Relaxed structures from a DFT study of these cases, among others:
- the reaction ZrI* + F* + HI(g) → ZrI2* + HF(g) at a top Zr atom (originally bonded to 6 F) on β-ZrF4(100)
- the reaction ZrI2* + 2 F* → Zr vacancy + ZrF2I2(g) at a top Zr atom (originally bonded to 6 F) on β-ZrF4(100)
- the reaction Zr* + 4 F* → Zr vacancy + ZrF4(g) at a top Zr atom (originally bonded to 6 F) on β-ZrF4(100)
- the reaction Zr* + 4 F* + 2 HI(g) → Zr vacancy + ZrF2I2(g) + 2 HF(g) at a top Zr atom (originally bonded to 6 F) on β-ZrF4(100)
- the etch reaction ZrF4(s) + 2 HI(g) → ZrF2I2(g) + 2 HF(g) of bulk ZrF4 (C2/c)
- the reaction ZrI* + F* + SiI4(g) → ZrI2* + SiFI3(g) at a top Zr atom (originally bonded to 6 F) on β-ZrF4(100)
- the reaction Zr* + 4 F* + 2 SiI4(g) → Zr vacancy + ZrF2I2(g) + 2 SiFI3(g) at a top Zr atom (originally bonded to 6 F) on β-ZrF4(100)
- a top Zr atom (originally bonded to 6 F) carrying 1 I (the surface has 1 F fewer) on β-ZrF4(100)

They can include metastable forms and reference structures, such as a clean host or a free molecule. Learned potentials proposed many of the starting structures, and made any amorphous part.

A slab (126 F, 2 I and 32 Zr atoms), relaxed in r2SCAN+rVV10 with the first 54 atoms held:
160
Lattice="12.5928 0 0 3.1541 12.1914 0 0 0 32.5" pbc="T T F"
F 8.293 0.229 6.013
F 3.203 1.425 6
F 3.574 6.325 6.014
F 11.076 7.521 6
F 10.513 4.226 6.604
F 6.764 6.041 6.618
F 5.794 10.322 6.604
F 14.638 12.137 6.618
F 1.495 4.386 6.896
F 9.369 10.482 6.896
F 5.878 0.895 7.079
F 13.751 6.991 7.079
F 4.005 3.724 7.285
F 11.879 9.819 7.285
Zr 4.113 1.719 7.613
Zr 2.83 5.574 7.57
Zr 11.987 7.815 7.613
Zr 10.704 11.67 7.57
F 10.845 2.102 8.087
F 6.126 8.197 8.088
F 8.74 5.354 8.188
F 4.021 11.45 8.188
F 11.486 5.972 8.32
F 6.767 12.068 8.32
F 4.787 5.819 8.4
F 12.66 11.915 8.4
Zr 11.532 0.152 8.48
Zr 10.416 4.125 8.471
Zr 6.812 6.248 8.48
Zr 5.697 10.221 8.471
F 7.436 0.999 9.049
F 2.662 2.151 9
F 2.717 7.094 9.049
F 10.536 8.247 9.001
F 0.376 1.393 9.327
F 5.309 2.244 9.284
F 8.855 3.015 9.265
F 12.305 3.808 9.312
F 6.688 4.335 9.289
F 8.249 7.488 9.327
F 13.182 8.34 9.285
F 4.135 9.111 9.265
F 7.586 9.904 9.312
F 14.561 10.431 9.289
F 2.225 4.56 9.396
F 10.1 10.656 9.396
F 10.72 0.757 10.428
Zr 7.088 2.545 10.386
Zr 1.327 2.974 10.4
F 10.132 5.055 10.414
F 6.001 6.853 10.428
Zr 2.369 8.641 10.386
Zr 9.201 9.069 10.4
F 5.413 11.15 10.414
F 6.208 0.957 11.442
F 1.836 1.2 11.444
F 9.7 7.278 11.449
F 8.636 1.644 11.51
F 12.274 2.468 11.547
F 3.099 3.351 11.488
F 5.619 3.479 11.541
F 8.026 4.051 11.478
F 13.405 4.658 11.538
F 14.087 7.065 11.462
F 3.927 7.733 11.478
F 10.962 9.415 11.499
F 3.314 10.136 11.464
F 8.661 10.739 11.529
F 7.566 8.55 11.566
F 13.495 9.583 11.56
F 12.213 0.09 12.326
Zr 9.385 5.389 12.35
Zr 4.662 11.487 12.34
Zr 10.61 1.464 12.362
F 10.287 3.487 12.385
F 7.497 6.189 12.384
Zr 5.886 7.564 12.37
F 5.58 9.588 12.386
F 5.105 5.684 12.754
F 11.39 5.686 12.782
F 6.672 11.787 12.764
F 12.963 11.795 12.779
F 2.705 5.202 13.135
F 10.557 11.254 13.094
F 4.626 1.793 13.17
Zr 4.303 3.821 13.162
Zr 13.406 5.993 13.177
F 12.479 7.881 13.173
Zr 12.175 9.909 13.176
Zr 8.68 12.073 13.15
F 1.504 0.66 13.945
F 6.938 1.226 13.97
F 9.334 1.822 14.037
F 11.828 1.854 14.018
F 2.659 2.854 14.007
F 6.256 3.629 14.028
F 13.09 4.059 13.988
F 9.385 6.749 13.968
F 2.16 7.362 14.022
F 4.558 7.893 13.957
F 8.378 10.126 14.033
F 3.901 10.439 14.016
F 8.67 4.32 14.081
F 7.085 7.965 14.088
F 10.549 8.916 14.077
F 14.087 9.759 14.09
F 4.871 0.169 15.08
Zr 0.978 2.331 15.111
Zr 7.797 2.706 15.112
F 4.2 4.6 15.101
Zr 8.853 8.395 15.146
Zr 3.112 8.848 15.15
F 11.992 10.709 15.087
F 12.722 6.265 15.156
F 4.919 9.24 16.086
F 12.77 0.724 16.186
F 8.251 0.928 16.236
F 2.622 1.477 16.158
F 6.056 2.178 16.188
F 12.041 3.146 16.225
F 1.866 3.943 16.195
F 8.094 6.753 16.201
F 3.51 7.043 16.192
F 10.507 7.455 16.276
F 13.934 8.365 16.259
F 9.749 9.943 16.273
F 9.45 3.147 16.384
F 7.273 4.256 16.438
F 7.45 9.125 16.497
F 2.766 10.373 16.52
Zr 4.474 1.107 17.031
Zr 3.344 5.131 17.043
Zr 11.21 11.211 17.049
Zr 12.415 7.256 17.089
F 6.707 11.462 17.108
F 5.376 5.737 17.224
F 13.283 11.451 17.159
F 4.103 3.196 17.308
F 14.135 6.1 17.439
F 11.894 9.261 17.381
F 9.341 12.132 17.382
F 11.678 5.303 17.514
F 10.687 1.45 17.855
Zr 10.785 3.517 17.917
Zr 7.3 5.735 17.868
Zr 5.962 9.633 17.942
Zr 15.157 11.96 17.907
F 9.236 5.106 18.055
F 4.477 11.194 18.17
F 6.966 7.621 18.454
F 4.517 8.575 18.604
F 4.331 1.12 18.899
F 3.46 5.164 18.914
F 11.295 11.389 18.915
F 12.328 7.313 18.968
I 0.731 2.3 19.129
F 6.896 4.791 19.443
F 6.9 10.137 19.496
F 10.183 3.359 19.69
I 14.484 10.924 20.308

A slab (126 F, 2 I and 32 Zr atoms), relaxed in r2SCAN+rVV10 with the first 54 atoms held:
160
Lattice="12.5928 0 0 3.1541 12.1914 0 0 0 32.5" pbc="T T F"
F 8.293 0.229 6.013
F 3.203 1.425 6
F 3.574 6.325 6.014
F 11.076 7.521 6
F 10.513 4.226 6.604
F 6.764 6.041 6.618
F 5.794 10.322 6.604
F 14.638 12.137 6.618
F 1.495 4.386 6.896
F 9.369 10.482 6.896
F 5.878 0.895 7.079
F 13.751 6.991 7.079
F 4.005 3.724 7.285
F 11.879 9.819 7.285
Zr 4.113 1.719 7.613
Zr 2.83 5.574 7.57
Zr 11.987 7.815 7.613
Zr 10.704 11.67 7.57
F 10.845 2.102 8.087
F 6.126 8.197 8.088
F 8.74 5.354 8.188
F 4.021 11.45 8.188
F 11.486 5.972 8.32
F 6.767 12.068 8.32
F 4.787 5.819 8.4
F 12.66 11.915 8.4
Zr 11.532 0.152 8.48
Zr 10.416 4.125 8.471
Zr 6.812 6.248 8.48
Zr 5.697 10.221 8.471
F 7.436 0.999 9.049
F 2.662 2.151 9
F 2.717 7.094 9.049
F 10.536 8.247 9.001
F 0.376 1.393 9.327
F 5.309 2.244 9.284
F 8.855 3.015 9.265
F 12.305 3.808 9.312
F 6.688 4.335 9.289
F 8.249 7.488 9.327
F 13.182 8.34 9.285
F 4.135 9.111 9.265
F 7.586 9.904 9.312
F 14.561 10.431 9.289
F 2.225 4.56 9.396
F 10.1 10.656 9.396
F 10.72 0.757 10.428
Zr 7.088 2.545 10.386
Zr 1.327 2.974 10.4
F 10.132 5.055 10.414
F 6.001 6.853 10.428
Zr 2.369 8.641 10.386
Zr 9.201 9.069 10.4
F 5.413 11.15 10.414
F 6.208 0.955 11.444
F 14.086 7.035 11.422
F 9.709 7.283 11.441
F 1.831 1.193 11.458
F 8.64 1.648 11.496
F 3.084 3.341 11.507
F 8.027 4.059 11.458
F 3.919 7.742 11.492
F 10.951 9.437 11.513
F 13.493 9.583 11.542
F 3.309 10.155 11.458
F 8.665 10.748 11.532
F 12.28 2.458 11.564
F 5.616 3.463 11.559
F 13.389 4.632 11.55
F 7.57 8.551 11.563
Zr 9.383 5.393 12.339
Zr 4.663 11.484 12.345
F 12.211 0.097 12.372
Zr 10.607 1.469 12.368
F 10.289 3.49 12.382
F 7.493 6.191 12.373
Zr 5.892 7.554 12.365
F 5.575 9.575 12.368
F 5.079 5.674 12.739
F 12.958 11.795 12.741
F 11.386 5.673 12.78
F 6.664 11.773 12.792
F 12.476 7.884 13.101
F 10.564 11.266 13.137
F 4.598 1.784 13.174
Zr 4.288 3.809 13.188
F 2.678 5.167 13.157
Zr 13.398 5.991 13.15
Zr 12.19 9.921 13.176
Zr 8.688 12.083 13.156
F 2.193 7.377 13.914
F 1.482 0.641 13.995
F 6.919 1.261 13.963
F 9.31 1.821 13.998
F 8.618 4.357 14.02
F 9.404 6.779 13.953
F 4.603 7.861 13.981
F 14.095 9.743 14.049
F 8.394 10.118 14.005
F 3.923 10.404 14.005
F 11.801 1.859 14.089
F 2.643 2.831 14.082
F 6.221 3.659 14.052
F 13.072 4.053 14.084
F 7.097 7.967 14.07
F 10.61 8.943 14.118
F 4.872 0.154 15.093
Zr 7.81 2.747 15.119
F 4.156 4.594 15.124
F 12.748 6.345 15.076
Zr 8.864 8.413 15.128
Zr 3.115 8.799 15.103
F 12.084 10.795 15.104
Zr 0.945 2.286 15.172
F 4.861 9.218 16.144
F 8.238 1.003 16.226
F 2.587 1.442 16.245
F 6.025 2.194 16.168
F 9.518 3.288 16.183
F 8.069 6.757 16.187
F 3.457 6.995 16.158
F 13.955 8.317 16.204
F 9.762 10.053 16.23
F 12.757 0.668 16.31
F 1.826 3.87 16.306
F 10.442 7.605 16.289
F 15.244 10.369 16.381
F 12.081 3.011 16.503
F 7.255 4.252 16.472
F 7.464 9.14 16.455
Zr 4.482 1.108 17.043
F 11.447 5.418 17.034
Zr 12.368 7.269 17.03
Zr 11.229 11.28 17.032
Zr 3.298 5.119 17.061
F 5.328 5.77 17.228
F 6.756 11.437 17.156
F 4.09 3.203 17.336
F 12.001 9.351 17.283
F 13.305 11.923 17.281
F 14.049 6.068 17.437
F 9.379 12.188 17.428
Zr 7.25 5.75 17.871
Zr 10.725 3.662 17.971
Zr 6.046 9.557 17.956
Zr 15.204 11.677 17.965
F 9.144 5.121 18.162
F 4.52 11.026 18.166
F 7.11 7.664 18.466
F 9.456 2.392 18.622
F 4.654 8.417 18.61
F 4.307 1.136 18.91
F 3.398 5.178 18.931
F 12.133 7.269 18.889
F 11.308 11.297 18.905
I 12.699 1.763 19.49
F 11.277 4.547 19.548
F 6.761 4.895 19.471
F 6.873 10.139 19.543
I 14.401 10.024 19.941

A molecule (2 F, 2 I and 1 Zr atoms), relaxed in r2SCAN+rVV10:
5
pbc="F F F"
Zr -0.01 -0.17 0.046
F 0.79 -0.955 1.557
F -0.938 -1.506 -0.898
I -1.752 1.746 0.838
I 1.91 0.885 -1.544
